Relaxed structures: ThOI2

In ThOI2, a fraction x of the Th atoms was replaced by Hf. Every composition used one cell of 12 atoms with 3 of these sites, and the atoms and the lattice relaxed.

ThOI2 (Cm), relaxed in r2SCAN+D3(BJ) (our DFT code):
{"group": "Cm", "cell": {"a": 6.988, "b": 4.034, "c": 8.539, "beta": 105.84}, "sites": [["I", "2a", 0.2371, 0, 0.7113], ["I", "2a", 0.4294, 0, 0.2882], ["O", "2a", 0.1666, 0.5, 0.9998], ["Th", "2a", 0.4999, 0.5, 0.9997]]}

ThOI2 (Cm), relaxed in rVV10 (our DFT code):
{"group": "Cm", "cell": {"a": 7.053, "b": 4.072, "c": 8.502, "beta": 106.06}, "sites": [["I", "2a", 0.0686, 0.5, 0.7059], ["I", "2a", 0.2649, 0.5, 0.2945], ["O", "2a", 0.3334, 0, 0.0002], ["Th", "2a", 0.0001, 0, 0.0004]]}

ThOI2 (Cm), relaxed in LDA (VASP):
{"group": "Cm", "cell": {"a": 6.898, "b": 3.983, "c": 8.27, "beta": 106.16}, "sites": [["I", "2a", 0.0688, 0.5, 0.7065], ["I", "2a", 0.2647, 0.5, 0.2939], ["O", "2a", 0.3334, 0, 0.0002], ["Th", "2a", 0.0002, 0, 0.0004]]}

ThOI2 (Cm), relaxed in BEEF-vdW (VASP):
{"group": "Cm", "cell": {"a": 7.052, "b": 4.072, "c": 8.98, "beta": 105.2}, "sites": [["I", "2a", 0.2409, 0, 0.7233], ["I", "2a", 0.4256, 0, 0.2762], ["O", "2a", 0.1666, 0.5, 0.9997], ["Th", "2a", 0.4999, 0.5, 0.9997]]}

ThOI2 (Cm), relaxed in HSE06+D3(BJ) (our DFT code):
{"group": "Cm", "cell": {"a": 6.909, "b": 3.989, "c": 8.263, "beta": 106.18}, "sites": [["I", "2a", 0.2347, 0, 0.7041], ["I", "2a", 0.4318, 0, 0.2955], ["O", "2a", 0.1666, 0.5, 0.9998], ["Th", "2a", 0.4999, 0.5, 0.9996]]}

HfTh2O3I6 (Cm), relaxed in rVV10 (our DFT code):
{"group": "Cm", "cell": {"a": 6.854, "b": 11.875, "c": 8.496, "beta": 105.6}, "sites": [["Hf", "2a", 0.4998, 0.5, 0.9999], ["I", "2a", 0.0743, 0.5, 0.7081], ["I", "2a", 0.2687, 0.5, 0.2921], ["I", "4b", 0.067, 0.1646, 0.7078], ["I", "4b", 0.2622, 0.1645, 0.2928], ["O", "2a", 0.3081, 0, 0.0001], ["O", "4b", 0.3459, 0.3458, 0.0003], ["Th", "4b", 0.5, 0.1667, 0.0005]]}

HfTh2O3I6 (Cm), relaxed in LDA (VASP):
{"group": "Cm", "cell": {"a": 6.688, "b": 11.589, "c": 8.26, "beta": 105.67}, "sites": [["Hf", "2a", 0.0003, 0, 0.0002], ["I", "2a", 0.2285, 0, 0.7089], ["I", "2a", 0.4222, 0, 0.291], ["I", "4b", 0.2396, 0.3371, 0.708], ["I", "4b", 0.4343, 0.3369, 0.2913], ["O", "2a", 0.191, 0.5, 0.9999], ["O", "4b", 0.1545, 0.1547, 0.9997], ["Th", "4b", 0, 0.3333, 0.9995]]}

HfTh2O3I6 (Cm), relaxed in BEEF-vdW (VASP):
{"group": "Cm", "cell": {"a": 6.848, "b": 11.86, "c": 8.972, "beta": 104.76}, "sites": [["Hf", "2a", 0, 0, 0.0001], ["I", "2a", 0.2382, 0, 0.7252], ["I", "2a", 0.4213, 0, 0.2743], ["I", "4b", 0.2433, 0.335, 0.7251], ["I", "4b", 0.4267, 0.335, 0.2743], ["O", "2a", 0.1935, 0.5, 0.9998], ["O", "4b", 0.1531, 0.1532, 0.9998], ["Th", "4b", 0.4999, 0.1667, 0.9996]]}

HfTh2O3I6 (Cm), relaxed in HSE06+D3(BJ) (our DFT code):
{"group": "Cm", "cell": {"a": 6.712, "b": 11.63, "c": 8.237, "beta": 105.76}, "sites": [["Hf", "2a", 0.4997, 0.5, 0.9999], ["I", "2a", 0.0756, 0.5, 0.7067], ["I", "2a", 0.2708, 0.5, 0.2934], ["I", "4b", 0.0656, 0.1638, 0.7064], ["I", "4b", 0.2619, 0.1636, 0.2943], ["O", "2a", 0.3099, 0, 0.0001], ["O", "4b", 0.345, 0.3449, 0.0003], ["Th", "4b", 0.5, 0.1667, 0.0005]]}

Hf2ThO3I6 (Cm), relaxed in rVV10 (our DFT code):
{"group": "Cm", "cell": {"a": 6.664, "b": 11.551, "c": 8.452, "beta": 105.24}, "sites": [["Hf", "4b", 0.1669, 0.1666, 0.9999], ["I", "2a", 0.1026, 0, 0.2884], ["I", "2a", 0.4095, 0.5, 0.7105], ["I", "4b", 0.0925, 0.3303, 0.2881], ["I", "4b", 0.4005, 0.1699, 0.7117], ["O", "2a", 0.3092, 0, 0.9996], ["O", "4b", 0.3455, 0.3215, 0.9999], ["Th", "2a", 0.1668, 0.5, 0.9995]]}

Hf2ThO3I6 (Cm), relaxed in LDA (VASP):
{"group": "Cm", "cell": {"a": 6.492, "b": 11.249, "c": 8.212, "beta": 105.28}, "sites": [["Hf", "4b", 0.1669, 0.1666, 0.9999], ["I", "2a", 0.1047, 0, 0.2873], ["I", "2a", 0.4122, 0.5, 0.7115], ["I", "4b", 0.0911, 0.3292, 0.2871], ["I", "4b", 0.3997, 0.1711, 0.7126], ["O", "2a", 0.3096, 0, 0.9995], ["O", "4b", 0.3453, 0.3216, 0.9999], ["Th", "2a", 0.1667, 0.5, 0.9994]]}

Hf2ThO3I6 (Cm), relaxed in HSE06+D3(BJ) (our DFT code):
{"group": "Cm", "cell": {"a": 6.528, "b": 11.312, "c": 8.175, "beta": 105.45}, "sites": [["Hf", "4b", 0.1665, 0.1666, 0.0002], ["I", "2a", 0.2286, 0, 0.71], ["I", "2a", 0.4231, 0, 0.2912], ["I", "4b", 0.2409, 0.3297, 0.7102], ["I", "4b", 0.4341, 0.3295, 0.29], ["O", "2a", 0.0221, 0, 0.0005], ["O", "4b", 0.4888, 0.1776, 0.0001], ["Th", "2a", 0.1666, 0.5, 0.0005]]}

HfOI2 (Cm), relaxed in r2SCAN+D3(BJ) (our DFT code):
{"group": "Cm", "cell": {"a": 6.423, "b": 3.708, "c": 8.333, "beta": 104.9}, "sites": [["Hf", "2a", 0.0001, 0, 0.0002], ["I", "2a", 0.0739, 0.5, 0.7219], ["I", "2a", 0.2596, 0.5, 0.2786], ["O", "2a", 0.3334, 0, 0.0002]]}

HfOI2 (started in Cm), relaxed in rVV10 (our DFT code):
{"group": "R3m", "cell": {"a": 3.752, "c": 24.176}, "sites": [["Hf", "3a", 0, 0, 0.0001], ["I", "3a", 0, 0, 0.5723], ["I", "3a", 0, 0, 0.7612], ["O", "3a", 0, 0, 0.3334]]}

HfOI2 (Cm), relaxed in LDA (VASP):
{"group": "Cm", "cell": {"a": 6.318, "b": 3.648, "c": 8.11, "beta": 105.06}, "sites": [["Hf", "2a", 0.0001, 0, 0.0002], ["I", "2a", 0.0727, 0.5, 0.7181], ["I", "2a", 0.2609, 0.5, 0.2825], ["O", "2a", 0.3334, 0, 0.0002]]}

HfOI2 (Cm), relaxed in HSE06+D3(BJ) (our DFT code):
{"group": "Cm", "cell": {"a": 6.365, "b": 3.675, "c": 8.055, "beta": 105.28}, "sites": [["Hf", "2a", 0.0001, 0, 0.0003], ["I", "2a", 0.0714, 0.5, 0.7144], ["I", "2a", 0.2621, 0.5, 0.2862], ["O", "2a", 0.3334, 0, 0.0002]]}
